Relaxed surfaces of VTa2As3O15 (P-1)

Miller indices refer to the conventional cell with roughly a = 19.3 Å, b = 6.4 Å, c = 4.0 Å, alpha = 90.0°, beta = 90.0°, gamma = 90.0°. A slab's termination, or an adsorbate's site, needn't be the most stable one. Unless it was free, the lattice is the bulk crystal's, which may come from another functional.

A (001) slab (18 As, 90 O, 12 Ta and 6 V atoms), relaxed in r2SCAN+rVV10:
126
Lattice="6.4472 0 0 -0.0258 19.2901 0 0 0 28.8757" pbc="T T F"
O 1.601 7.979 7.319
O 1.613 14.567 7.289
O 1.583 1.555 7.486
V 1.596 1.572 9.033
Ta 1.597 7.991 9.023
Ta 1.605 14.544 8.994
O 1.198 12.57 9.249
O 3.477 1.199 9.299
O 6.173 1.985 9.326
O 1.19 6.014 9.282
O 3.537 7.58 9.333
O 6.104 8.409 9.318
O 2.009 9.953 9.285
O 3.545 14.123 9.295
O 6.109 14.948 9.287
O 1.994 16.502 9.295
O 1.994 3.393 9.358
O 1.192 19.09 9.42
As 4.826 1.551 10.221
As 1.599 11.274 10.201
As 1.59 4.736 10.26
As 4.82 8.015 10.29
As 4.826 14.555 10.257
As 1.601 17.74 10.335
O 5.208 0.199 11.167
O 4.461 2.894 11.2
O 0.254 4.391 11.238
O 2.943 5.126 11.203
O 5.191 6.657 11.24
O 4.453 9.387 11.216
O 0.246 10.911 11.16
O 2.949 11.645 11.163
O 5.19 13.182 11.196
O 4.441 15.918 11.191
O 0.204 17.345 11.22
O 2.983 18.1 11.25
O 1.59 7.986 11.443
O 1.61 14.527 11.399
O 1.593 1.6 11.647
Ta 4.823 11.292 11.63
V 4.817 17.704 11.583
Ta 4.82 4.768 11.674
V 1.596 1.588 13.225
Ta 1.594 7.998 13.21
Ta 1.604 14.532 13.166
O 4.827 17.711 13.168
O 4.805 4.766 13.438
O 1.978 9.95 13.446
O 4.823 11.292 13.395
O 1.218 12.579 13.421
O 3.531 14.138 13.437
O 6.12 14.905 13.422
O 1.965 16.466 13.439
O 3.46 1.214 13.478
O 6.18 1.971 13.498
O 1.981 3.407 13.524
O 1.219 6.047 13.465
O 3.526 7.629 13.483
O 6.114 8.395 13.481
O 1.202 19.085 13.529
As 4.82 1.556 14.406
As 1.597 11.274 14.4
As 4.826 14.551 14.417
As 1.589 4.745 14.459
As 4.818 8.022 14.476
As 1.594 17.741 14.47
O 5.212 0.211 15.347
O 4.449 2.831 15.437
O 2.883 5.158 15.438
O 4.437 9.346 15.43
O 0.3 10.901 15.395
O 2.889 11.668 15.393
O 5.195 13.249 15.41
O 1.609 14.53 15.438
O 4.434 15.889 15.352
O 0.234 17.326 15.377
O 2.954 18.083 15.398
O 0.294 4.391 15.454
O 5.197 6.717 15.454
O 1.591 8.005 15.48
O 1.587 1.586 15.708
Ta 4.811 4.765 15.71
Ta 4.821 11.299 15.665
V 4.818 17.709 15.651
Ta 1.591 8.004 17.246
Ta 1.595 14.528 17.202
O 4.822 17.696 17.228
V 1.597 1.592 17.293
O 4.824 11.31 17.433
O 4.804 4.769 17.477
O 3.432 1.196 17.625
O 1.224 12.64 17.636
O 6.161 14.905 17.637
O 6.21 1.951 17.656
O 1.974 3.378 17.684
O 1.224 6.115 17.679
O 3.465 7.652 17.712
O 6.169 8.385 17.716
O 1.961 9.909 17.659
O 3.471 14.171 17.673
O 1.953 16.402 17.675
O 1.207 19.098 17.708
As 4.814 1.557 18.54
As 1.589 4.742 18.619
As 1.595 11.281 18.585
As 4.825 14.561 18.615
As 4.815 8.022 18.675
As 1.588 17.746 18.655
O 5.222 0.207 19.455
O 2.877 11.716 19.543
O 4.421 15.903 19.517
O 0.242 17.311 19.55
O 4.42 2.795 19.58
O 0.305 4.349 19.589
O 2.869 5.173 19.581
O 5.216 6.727 19.627
O 4.405 9.343 19.59
O 0.31 10.888 19.557
O 5.224 13.283 19.593
O 2.937 18.097 19.577
V 4.819 17.725 19.843
Ta 4.809 4.753 19.882
Ta 4.817 11.306 19.853
O 4.831 17.742 21.389
O 4.802 4.73 21.586
O 4.814 11.318 21.557

A (001) slab (30 As, 150 O, 20 Ta and 10 V atoms), relaxed in r2SCAN+rVV10 with the first 82 atoms held:
210
Lattice="6.4472 0 0 -0.0258 19.2901 0 0 0 36.8927" pbc="T T F"
As 4.818 8.023 14.472
As 1.597 17.752 14.493
O 5.229 0.217 15.336
O 4.429 2.83 15.39
O 0.288 4.345 15.405
O 2.889 5.145 15.394
O 5.214 6.698 15.412
O 4.419 9.356 15.4
O 0.29 10.882 15.374
O 2.898 11.685 15.372
O 5.214 13.242 15.393
O 4.418 15.917 15.357
O 0.223 17.333 15.374
O 2.967 18.129 15.388
O 1.592 7.999 15.488
O 1.603 14.537 15.467
Ta 4.813 4.759 15.606
Ta 4.82 11.298 15.585
V 4.82 17.722 15.642
O 1.589 1.575 15.657
V 1.592 1.577 17.242
O 4.823 17.723 17.227
Ta 1.592 8 17.299
Ta 1.599 14.539 17.278
O 4.809 4.761 17.417
O 4.82 11.299 17.397
O 3.445 1.17 17.496
O 6.189 1.965 17.51
O 1.994 3.382 17.527
O 1.198 6.057 17.491
O 3.514 7.614 17.513
O 6.122 8.417 17.511
O 1.993 9.943 17.484
O 1.198 12.601 17.472
O 3.523 14.153 17.49
O 6.125 14.953 17.48
O 1.983 16.469 17.494
O 1.183 19.082 17.548
As 4.815 1.547 18.391
As 1.585 4.731 18.438
As 1.594 11.275 18.413
As 4.816 8.025 18.48
As 4.824 14.57 18.455
As 1.594 17.754 18.502
O 5.227 0.219 19.344
O 4.427 2.832 19.399
O 0.285 4.347 19.413
O 2.887 5.147 19.403
O 5.212 6.7 19.421
O 4.416 9.358 19.409
O 0.288 10.884 19.382
O 2.895 11.687 19.38
O 5.212 13.244 19.401
O 4.416 15.919 19.366
O 0.221 17.335 19.383
O 2.965 18.131 19.397
O 1.59 8.001 19.496
O 1.6 14.539 19.475
Ta 4.811 4.761 19.614
Ta 4.818 11.3 19.594
O 1.587 1.577 19.666
V 4.818 17.724 19.65
O 4.821 17.725 21.236
V 1.589 1.579 21.251
Ta 1.59 8.002 21.307
Ta 1.596 14.541 21.287
O 4.807 4.763 21.426
O 4.818 11.302 21.405
O 3.442 1.172 21.504
O 6.187 1.967 21.518
O 1.992 3.384 21.536
O 1.196 6.059 21.5
O 3.512 7.616 21.521
O 6.119 8.419 21.519
O 1.991 9.945 21.493
O 1.195 12.603 21.481
O 3.52 14.155 21.498
O 6.122 14.955 21.488
O 1.981 16.471 21.503
O 1.181 19.084 21.557
As 4.813 1.549 22.399
As 1.591 11.277 22.421
O 1.602 7.994 7.346
O 1.614 14.572 7.337
O 1.582 1.539 7.48
V 1.596 1.563 9.026
Ta 1.598 7.997 9.049
Ta 1.605 14.549 9.043
O 3.479 1.194 9.286
O 6.173 1.983 9.312
O 1.994 3.39 9.343
O 1.187 6.016 9.281
O 3.539 7.581 9.345
O 6.104 8.418 9.333
O 2.015 9.959 9.305
O 1.19 12.574 9.279
O 3.546 14.122 9.334
O 6.108 14.959 9.323
O 2.004 16.505 9.328
O 1.194 19.085 9.423
As 4.827 1.546 10.207
As 1.59 4.731 10.246
As 1.6 11.277 10.222
As 4.82 8.021 10.301
As 4.826 14.562 10.291
As 1.603 17.747 10.358
O 5.212 0.205 11.163
O 4.459 2.898 11.176
O 0.251 4.382 11.221
O 2.947 5.122 11.186
O 5.194 6.652 11.238
O 4.449 9.393 11.224
O 0.243 10.905 11.174
O 2.954 11.651 11.177
O 5.196 13.182 11.221
O 4.438 15.928 11.222
O 0.203 17.357 11.239
O 2.985 18.117 11.269
O 1.592 7.988 11.476
O 1.608 14.54 11.455
O 1.589 1.578 11.629
Ta 4.825 11.296 11.635
V 4.817 17.713 11.599
Ta 4.821 4.765 11.651
V 1.597 1.574 13.207
Ta 1.601 14.544 13.233
O 4.83 17.733 13.184
Ta 1.595 8.002 13.254
O 3.464 1.194 13.447
O 4.805 4.756 13.422
O 1.203 6.036 13.446
O 1.992 9.958 13.442
O 4.823 11.289 13.405
O 1.201 12.58 13.425
O 6.112 14.938 13.441
O 6.177 1.973 13.472
O 1.991 3.398 13.486
O 3.532 7.612 13.48
O 6.109 8.41 13.477
O 3.535 14.14 13.459
O 1.98 16.483 13.465
O 1.194 19.085 13.533
As 4.821 1.544 14.375
As 1.587 4.731 14.422
As 1.595 11.277 14.395
As 4.824 14.568 14.436
As 1.585 4.732 22.457
As 4.815 8.023 22.497
As 4.823 14.569 22.47
As 1.589 17.757 22.517
O 5.216 0.216 23.359
O 4.43 2.818 23.428
O 2.874 5.161 23.434
O 0.301 10.891 23.416
O 2.878 11.689 23.413
O 5.207 13.265 23.447
O 4.419 15.903 23.407
O 0.232 17.327 23.421
O 2.946 18.107 23.445
O 0.297 4.363 23.452
O 5.209 6.72 23.468
O 1.587 8.011 23.487
O 4.417 9.342 23.451
O 1.604 14.544 23.471
Ta 4.814 11.299 23.639
O 1.58 1.568 23.709
Ta 4.809 4.757 23.66
V 4.813 17.727 23.685
Ta 1.589 14.535 25.242
V 1.592 1.588 25.294
Ta 1.585 8.005 25.258
O 4.82 17.722 25.264
O 4.802 4.76 25.438
O 4.818 11.312 25.417
O 3.425 1.184 25.624
O 6.207 1.944 25.654
O 1.972 3.373 25.67
O 1.214 6.119 25.671
O 3.456 7.65 25.715
O 6.167 8.395 25.719
O 1.961 9.908 25.668
O 1.215 12.649 25.655
O 3.463 14.178 25.707
O 6.159 14.918 25.672
O 1.951 16.402 25.716
O 1.198 19.096 25.73
As 4.807 1.554 26.534
As 1.584 4.738 26.601
As 1.59 11.28 26.591
As 4.819 14.57 26.646
As 4.81 8.024 26.671
As 1.583 17.755 26.686
O 5.216 0.215 27.469
O 2.871 11.719 27.548
O 4.416 15.91 27.549
O 4.406 2.795 27.565
O 0.302 4.341 27.57
O 2.864 5.178 27.559
O 5.219 6.726 27.613
O 4.395 9.341 27.588
O 0.306 10.882 27.56
O 5.222 13.285 27.611
O 0.237 17.318 27.581
O 2.931 18.107 27.607
Ta 4.812 11.303 27.843
Ta 4.804 4.751 27.85
V 4.814 17.738 27.867
O 4.828 17.761 29.413
O 4.808 11.307 29.547
O 4.795 4.729 29.555
